Relaxed structures: Im-3m Li(110) on P-4m2 AlInP2(100) [zincblende (110)]

8 cells of Li(110) on 3 of AlInP2(100), with [001] along [011]; the film is strained by +0.3% and −0.3% in the plane and −0.1% along its normal. The learned potential PET-MAD placed the film on the substrate, for up to three pairs of terminations. DFT then relaxed up to 6 Å on each side of the interface, with the rest of the substrate held and the rest of the film rigid, and the same atoms of each slab alone.

The interface (Al15In15Li40P30), relaxed in r2SCAN+rVV10:
100
Lattice="3.9996 5.688 0 -7.9992 5.688 0 0 0 43.2" pbc="T T F"
P -0.003 1.447 6.871
P -4.002 7.135 6.871
P -0.003 7.135 6.871
Al -2.002 2.474 7.545
Al -6.002 8.162 7.545
Al -2.002 8.162 7.545
In 0.002 0.021 8.996
In -3.998 5.709 8.996
In 0.002 5.709 8.996
P -2 4.163 9.164
P 2 4.163 9.164
P -2 9.851 9.164
P 0.001 1.526 11.083
Al -1.999 2.829 11.14
P -3.999 7.214 11.083
P 0.001 7.214 11.083
Al -5.998 8.517 11.14
Al -1.998 8.517 11.14
In 0 0 13.112
P -2 4.138 13.112
P 2 4.138 13.112
In -4 5.688 13.112
In 0 5.688 13.112
P -2 9.826 13.112
P 0 1.55 15.112
Al -2 2.844 15.112
Al 2 2.844 15.112
P -4 7.238 15.112
P 0 7.238 15.112
Al -2 8.532 15.112
In 0 0 17.112
P -2 4.138 17.112
P 2 4.138 17.112
In -4 5.688 17.112
In 0 5.688 17.112
P -2 9.826 17.112
P 0 1.55 19.112
Al -2 2.844 19.112
Al 2 2.844 19.112
P -4 7.238 19.112
P 0 7.238 19.112
Al -2 8.532 19.112
In 0.003 0.011 21.134
P -1.996 4.154 21.078
P 2.001 4.157 21.08
In -3.996 5.696 21.128
In 0.001 5.699 21.132
P -1.997 9.845 21.08
Al -1.996 2.853 23.047
Al 1.991 2.864 23.055
Al -1.998 8.56 23.058
P 0.003 1.514 23.181
P -3.999 7.226 23.155
P -0.002 7.224 23.167
P -2.004 4.151 25.033
P 1.992 4.151 25.066
P -2.005 9.837 25.068
Li -0.013 2.921 25.231
Li -4.02 8.614 25.242
Li -4.001 2.923 25.318
In -0.001 0.184 25.549
In -3.989 5.892 25.471
In -0.006 5.883 25.474
Li -2.067 7.868 26.937
Li -1.941 2.18 26.988
Li -6.05 7.875 26.959
Li -1.976 4.906 27.313
Li -5.851 4.871 27.376
Li 1.877 4.915 27.378
Li 0.129 0.65 28.917
Li -3.97 6.458 28.935
Li -0.149 6.525 28.866
Li -0.131 3.519 29.369
Li -3.168 3.539 29.488
Li -5.112 9.112 29.549
Li -2.122 9.054 29.64
Li -1.116 2.04 31.797
Li -5.116 4.884 31.797
Li -2.116 4.884 31.797
Li 0.883 4.884 31.797
Li -6.116 7.728 31.797
Li -3.116 7.728 31.797
Li -0.116 7.728 31.797
Li -4.116 10.572 31.797
Li -3.111 3.466 34.212
Li -0.112 3.466 34.212
Li -7.111 6.309 34.212
Li -4.111 6.309 34.212
Li -1.111 6.309 34.212
Li 1.888 6.309 34.212
Li -5.111 9.153 34.212
Li -2.111 9.153 34.212
Li -1.125 2.057 36.572
Li -5.125 4.901 36.572
Li -2.125 4.901 36.572
Li 0.875 4.901 36.572
Li -6.125 7.745 36.572
Li -3.125 7.745 36.572
Li -0.125 7.745 36.572
Li -4.125 10.589 36.572

The strained slab of Im-3m Li(110) alone (Li40), relaxed in r2SCAN+rVV10:
40
Lattice="3.9996 5.688 0 -7.9992 5.688 0 0 0 23.04" pbc="T T F"
Li -1.083 2.007 6.748
Li -5.082 4.851 6.748
Li -2.083 4.851 6.748
Li 0.917 4.851 6.748
Li -6.082 7.695 6.748
Li -3.083 7.695 6.748
Li -0.083 7.695 6.748
Li -4.083 10.539 6.748
Li -3.07 3.416 9.107
Li -0.071 3.416 9.107
Li -7.07 6.26 9.107
Li -4.07 6.26 9.107
Li -1.071 6.26 9.107
Li 1.929 6.26 9.107
Li -5.07 9.104 9.107
Li -2.07 9.104 9.107
Li -1.073 1.989 11.517
Li -5.073 4.833 11.517
Li -2.073 4.833 11.517
Li 0.927 4.833 11.517
Li -6.073 7.677 11.517
Li -3.073 7.677 11.517
Li -0.073 7.677 11.517
Li -4.073 10.521 11.517
Li -3.068 3.414 13.932
Li -0.068 3.414 13.932
Li -7.068 6.258 13.932
Li -4.068 6.258 13.932
Li -1.068 6.258 13.932
Li 1.932 6.258 13.932
Li -5.068 9.102 13.932
Li -2.068 9.102 13.932
Li -1.082 2.006 16.292
Li -5.081 4.85 16.292
Li -2.082 4.85 16.292
Li 0.918 4.85 16.292
Li -6.081 7.694 16.292
Li -3.082 7.694 16.292
Li -0.082 7.694 16.292
Li -4.082 10.538 16.292

The interface (Al15In15Li40P30), relaxed in r2SCAN+rVV10:
100
Lattice="3.9996 5.688 0 -7.9992 5.688 0 0 0 43.2" pbc="T T F"
P -2.005 3.938 6.736
P 1.995 3.938 6.736
P -2.005 9.625 6.736
In -4.005 5.266 7.318
In -0.006 5.266 7.318
In -4.005 10.954 7.318
Al -1.999 2.82 8.824
Al -5.999 8.508 8.824
Al -1.999 8.508 8.824
P 0 1.528 8.874
P -4 7.216 8.874
P 0 7.216 8.874
P -1.998 4.105 10.867
P 2.001 4.105 10.867
In -3.997 5.67 10.914
In 0.002 5.67 10.914
P -1.999 9.793 10.867
In -3.997 11.358 10.914
P 0 1.55 12.882
Al -2 2.844 12.882
Al 2 2.844 12.882
P -4 7.238 12.882
P 0 7.238 12.882
Al -2 8.532 12.882
In 0 0 14.882
P -2 4.138 14.882
P 2 4.138 14.882
In -4 5.688 14.882
In 0 5.688 14.882
P -2 9.826 14.882
P 0 1.55 16.882
Al -2 2.844 16.882
Al 2 2.844 16.882
P -4 7.238 16.882
P 0 7.238 16.882
Al -2 8.532 16.882
In 0 0 18.881
P -2 4.138 18.881
P 2 4.138 18.881
In -4 5.688 18.881
In 0 5.688 18.881
P -2 9.826 18.881
Al -5.997 8.491 20.841
P -0.018 1.538 20.896
Al -2.012 2.848 20.874
P -3.983 7.221 20.922
P -0.004 7.234 20.882
Al -1.994 8.537 20.872
P 1.997 4.086 22.807
In 0.011 5.64 22.838
P -1.975 9.862 22.838
P -2.032 4.133 22.882
In 3.979 5.663 22.892
In -4.006 5.773 23.019
Al -2.013 2.732 24.818
Al 1.884 2.907 24.86
P -0.027 7.102 24.927
Al -1.888 8.687 24.888
P -0.035 1.349 25.025
P -3.957 7.299 25.151
Li -1.822 5.491 25.655
Li 1.465 5.541 26.295
Li -4.648 5.348 26.568
Li -3.597 10.767 26.556
Li -0.232 2.878 26.905
Li -3.742 2.666 26.968
Li -2.615 7.87 27.294
Li -5.335 8.201 27.287
Li -2.302 4.235 28.952
Li -5.423 4.037 29.239
Li -1.614 1.29 29.32
Li 0.766 4.082 29.384
Li -6.682 6.802 29.479
Li -0.609 6.82 29.478
Li -4.352 9.781 29.518
Li -3.745 6.835 29.618
Li -3.515 2.606 31.927
Li -0.515 2.606 31.927
Li -7.515 5.45 31.927
Li -4.515 5.45 31.927
Li -1.515 5.45 31.927
Li 1.484 5.45 31.927
Li -5.515 8.294 31.927
Li -2.515 8.294 31.927
Li -1.51 1.187 34.342
Li -5.51 4.031 34.342
Li -2.51 4.031 34.342
Li 0.49 4.031 34.342
Li -6.51 6.875 34.342
Li -3.51 6.875 34.342
Li -0.51 6.875 34.342
Li -4.51 9.719 34.342
Li -3.523 2.622 36.702
Li -0.524 2.622 36.702
Li -7.523 5.466 36.702
Li -4.523 5.466 36.702
Li -1.524 5.466 36.702
Li 1.476 5.466 36.702
Li -5.523 8.31 36.702
Li -2.524 8.31 36.702
